Relaxed crystal structures

RbCd(CO3)F (P-6m2), relaxed in r2SCAN:
{"group": "P-6m2", "cell": {"a": 5.086, "c": 4.561}, "sites": [["Rb", "1a", 0, 0, 0], ["Cd", "1d", "1/3", "2/3", 0.5], ["C", "1f", "2/3", "1/3", 0.5], ["O", "3k", 0.8122, 0.1878, 0.5], ["F", "1c", "1/3", "2/3", 0]]}

RbCd(CO3)F (P-6c2), relaxed in r2SCAN:
{"group": "P-6c2", "cell": {"a": 5.212, "c": 9.095}, "sites": [["Rb", "2a", 0, 0, 0], ["Cd", "2d", "1/3", "2/3", 0.25], ["C", "2f", "2/3", "1/3", 0.25], ["O", "6k", 0.8768, 0.2718, 0.25], ["F", "2c", "1/3", "2/3", 0]]}

CdCO3 (R32), relaxed in r2SCAN:
{"group": "R32", "cell": {"a": 4.864, "c": 8.553}, "sites": [["Cd", "3a", 0, 0, 0], ["C", "3b", 0, 0, 0.5], ["O", "9e", 0.2643, 0, 0.5]]}

CdCO3 (R3m), relaxed in r2SCAN:
{"group": "R3m", "cell": {"a": 4.901, "c": 7.919}, "sites": [["Cd", "3a", 0, 0, 0], ["C", "3a", 0, 0, 0.4493], ["O", "9b", 0.1507, -0.1507, 0.4433]]}

CdC2O5 (C2), relaxed in r2SCAN:
{"group": "C2", "cell": {"a": 6.372, "b": 5.064, "c": 5.691, "beta": 91.67}, "sites": [["Cd", "2b", 0, 0.588, 0.5], ["C", "4c", 0.0989, 0.0972, 0.1855], ["O", "2a", 0, -0.0314, 0], ["O", "4c", 0.176, 0.9356, 0.3356], ["O", "4c", 0.1101, 0.3395, 0.196]]}

Cd3C2O5(CO3)2 (C2), relaxed in r2SCAN:
{"group": "C2", "cell": {"a": 6.35, "b": 4.93, "c": 13.746, "beta": 104.72}, "sites": [["Cd", "2b", 0, 0.1172, 0.5], ["Cd", "4c", 0.145, 0.6151, 0.2175], ["C", "4c", 0.9535, 0.1273, 0.0801], ["C", "4c", 0.8196, 0.6145, 0.359], ["O", "2a", 0, -0.0055, 0], ["O", "4c", 0.9181, 0.9619, 0.1452], ["O", "4c", 0.9463, 0.3759, 0.0849], ["O", "4c", 0.8199, 0.8756, 0.3591], ["O", "4c", 0.8565, 0.4846, 0.2839], ["O", "4c", 0.7825, 0.4836, 0.4338]]}

CdCO3 (P-62c), relaxed in r2SCAN:
{"group": "P-62c", "cell": {"a": 4.82, "c": 5.879}, "sites": [["Cd", "2c", "1/3", "2/3", 0.25], ["C", "2a", 0, 0, 0], ["O", "6g", 0.2669, 0, 0]]}
